Relaxed crystal structures

TaNbNi6 (P4/mmm), relaxed in r2SCAN:
{"group": "P4/mmm", "cell": {"a": 3.602, "c": 7.416}, "sites": [["Ta", "1a", 0, 0, 0], ["Nb", "1d", 0.5, 0.5, 0.5], ["Ni", "1b", 0, 0, 0.5], ["Ni", "1c", 0.5, 0.5, 0], ["Ni", "4i", 0, 0.5, 0.2493]]}

TaNbNi6 (P4/mmm), relaxed in revTPSS:
{"group": "P4/mmm", "cell": {"a": 3.588, "c": 7.384}, "sites": [["Ta", "1a", 0, 0, 0], ["Nb", "1d", 0.5, 0.5, 0.5], ["Ni", "1b", 0, 0, 0.5], ["Ni", "1c", 0.5, 0.5, 0], ["Ni", "4i", 0, 0.5, 0.2492]]}

TaNbNi8 (P4/m), relaxed in r2SCAN:
{"group": "P4/m", "cell": {"a": 5.749, "c": 3.552}, "sites": [["Ta", "1a", 0, 0, 0], ["Nb", "1d", 0.5, 0.5, 0.5], ["Ni", "4j", 0.1929, 0.4042, 0], ["Ni", "4k", 0.6938, 0.9048, 0.5]]}

TaNbNi6 (Pmm2), relaxed in r2SCAN:
{"group": "Pmm2", "cell": {"a": 5.06, "b": 4.212, "c": 4.509}, "sites": [["Ta", "1a", 0, 0, 0.655], ["Nb", "1d", 0.5, 0.5, 0.354], ["Ni", "1b", 0, 0.5, 0.3227], ["Ni", "1c", 0.5, 0, 0.6871], ["Ni", "2e", 0.2487, 0, 0.1625], ["Ni", "2f", 0.2503, 0.5, 0.8461]]}

TaV4C5 (I4/m), relaxed in r2SCAN:
{"group": "I4/m", "cell": {"a": 6.674, "c": 4.235}, "sites": [["Ta", "2a", 0, 0, 0], ["V", "8h", 0.1977, 0.405, 0], ["C", "2b", 0, 0, 0.5], ["C", "8h", 0.307, 0.1003, 0]]}

Ta5Nb4Ni28 (C2/m), relaxed in r2SCAN:
{"group": "C2/m", "cell": {"a": 8.238, "b": 3.596, "c": 29.944, "beta": 89.68}, "sites": [["Ta", "2a", 0, 0, 0], ["Ta", "4i", 0.1885, 0, 0.1083], ["Ta", "4i", 0.5672, 0, 0.3251], ["Nb", "4i", 0.3779, 0, 0.2167], ["Nb", "4i", 0.7592, 0, 0.4342], ["Ni", "4i", 0.2971, 0, 0.0271], ["Ni", "4i", 0.5944, 0, 0.0541], ["Ni", "4i", 0.8915, 0, 0.0811], ["Ni", "4i", 0.4858, 0, 0.1352], ["Ni", "4i", 0.783, 0, 0.1624], ["Ni", "4i", 0.0806, 0, 0.1894], ["Ni", "4i", 0.6751, 0, 0.2438], ["Ni", "4i", 0.9724, 0, 0.2707], ["Ni", "4i", 0.2697, 0, 0.2981], ["Ni", "4i", 0.8645, 0, 0.3517], ["Ni", "4i", 0.1596, 0, 0.3793], ["Ni", "4i", 0.4608, 0, 0.4054], ["Ni", "4i", 0.0558, 0, 0.4603], ["Ni", "4i", 0.3569, 0, 0.487]]}

TaNbCo6 (Fm-3m), relaxed in r2SCAN:
{"group": "Fm-3m", "cell": {"a": 7.242}, "sites": [["Ta", "4a", 0, 0, 0], ["Nb", "4b", 0.5, 0.5, 0.5], ["Co", "24d", 0, 0.25, 0.25]]}

Ta5Nb4Ni28 (P21/m), relaxed in r2SCAN:
{"group": "P2_1/m", "cell": {"a": 46.87, "b": 4.199, "c": 4.507, "beta": 92.74}, "sites": [["Ta", "2e", 0.027, 0.25, 0.1639], ["Ta", "2e", 0.1352, 0.25, 0.2168], ["Ta", "2e", 0.3516, 0.25, 0.3233], ["Ta", "2e", 0.9189, 0.25, 0.1109], ["Ta", "2e", 0.7024, 0.25, 0.0039], ["Nb", "2e", 0.2435, 0.25, 0.2712], ["Nb", "2e", 0.4598, 0.25, 0.3813], ["Nb", "2e", 0.8107, 0.25, 0.0584], ["Nb", "2e", 0.5938, 0.25, 0.9508], ["Ni", "2e", 0.0001, 0.25, 0.6583], ["Ni", "2e", 0.054, 0.25, 0.6847], ["Ni", "2e", 0.0811, 0.25, 0.2214], ["Ni", "2e", 0.1082, 0.25, 0.7112], ["Ni", "2e", 0.1621, 0.25, 0.7374], ["Ni", "2e", 0.1893, 0.25, 0.2767], ["Ni", "2e", 0.2165, 0.25, 0.7653], ["Ni", "2e", 0.2705, 0.25, 0.7925], ["Ni", "2e", 0.2976, 0.25, 0.3286], ["Ni", "2e", 0.3247, 0.25, 0.8179], ["Ni", "2e", 0.3786, 0.25, 0.8443], ["Ni", "2e", 0.4056, 0.25, 0.3824], ["Ni", "2e", 0.4329, 0.25, 0.8721], ["Ni", "2e", 0.4875, 0.25, 0.8991], ["Ni", "2e", 0.973, 0.25, 0.1686], ["Ni", "2e", 0.9458, 0.25, 0.6317], ["Ni", "2e", 0.8919, 0.25, 0.6054], ["Ni", "2e", 0.8648, 0.25, 0.1159], ["Ni", "2e", 0.8377, 0.25, 0.5796], ["Ni", "2e", 0.7837, 0.25, 0.5525], ["Ni", "2e", 0.7565, 0.25, 0.0639], ["Ni", "2e", 0.7293, 0.25, 0.5244], ["Ni", "2e", 0.6754, 0.25, 0.4982], ["Ni", "2e", 0.6483, 0.25, 0.008], ["Ni", "2e", 0.6213, 0.25, 0.4719], ["Ni", "2e", 0.5676, 0.25, 0.4446], ["Ni", "2e", 0.5395, 0.25, 0.9576], ["Ni", "2e", 0.5134, 0.25, 0.417]]}
